Crystal record: Zn4SbP3Cl4 (Cm)

This crystal was derived from ZnSbI (P21/m; itself a constructed crystal) by replacing 75% of the Sb by P in an ordered pattern, then replacing I by Cl.

r2SCAN+D3(BJ): meta-GGA DFT (VASP), gave the structure
HSE06+D3(BJ): hybrid DFT (VASP), at the r2SCAN+D3(BJ) geometry
rev-vdW-DF2: plane-wave DFT (VASP), relaxed for itself

Computing times, on virtual CPUs of a shared Intel Xeon server
Method | k-points | One run
r2SCAN+D3(BJ) (VASP) | 5×5×3 | not given
r2SCAN+D3(BJ) (GPAW) | 5×5×3 | 4.9 min on 8 CPUs
rev-vdW-DF2 (VASP) | 5×5×3 | not given
r2SCAN+rVV10 (VASP) | 5×5×3 | not given
HSE06+D3(BJ) (VASP) | 3×3×2 | not given
PBEsol0 (VASP) | 3×3×2 | not given
One run is the wall time to compute the 12-atom cell from scratch, at fixed geometry with those k-points, plus any analysis of its bands, orbitals and charges, which differs between methods.

Spin-orbit coupling is left out of the properties listed below, though the crystal holds Sb. The formation energy's elemental references include orthorhombic P.

The crystal is monoclinic (Cm). Its primitive cell in POSCAR format:
Zn4SbP3Cl4
1.0
-4.2109 3.5943 0.0024
-4.2109 -3.5943 0.0024
2.1136 0 9.1035
Zn P Sb Cl
4 3 1 4
Direct
0.407 0.657 0.2193
0.952 0.202 0.2165
0.0715 0.8224 0.7876
0.5724 0.3215 0.7876
0.143 0.393 0.0703
0.333 0.1218 0.9092
0.8718 0.583 0.9092
0.6467 0.8967 0.0883
0.3036 0.5536 0.6315
0.7618 0.0118 0.6316
0.2169 0.9702 0.3744
0.7202 0.4669 0.3744

Property | Method and value
Band gap (eV) | r2SCAN+D3(BJ) gives 0.91, HSE06+D3(BJ) gives 1.45, rev-vdW-DF2 gives 0.63
Formation energy (eV/atom) | r2SCAN+D3(BJ) gives −0.769, rev-vdW-DF2 gives −0.682
Volume per atom (Å³) | r2SCAN+D3(BJ) gives 22.97, rev-vdW-DF2 gives 23.52
Harmonic-mean electron mass (m_e) | r2SCAN+D3(BJ) gives 0.319, rev-vdW-DF2 gives 0.293

In r2SCAN+D3(BJ) the gap is direct. The hybrid PBEsol0 in the program VASP disagrees on the band gap, giving 2.04 eV.

At 0 K, the machine-learned potential PET-OMAD-S+D3(BJ) finds no imaginary vibration in a supercell of 48 atoms.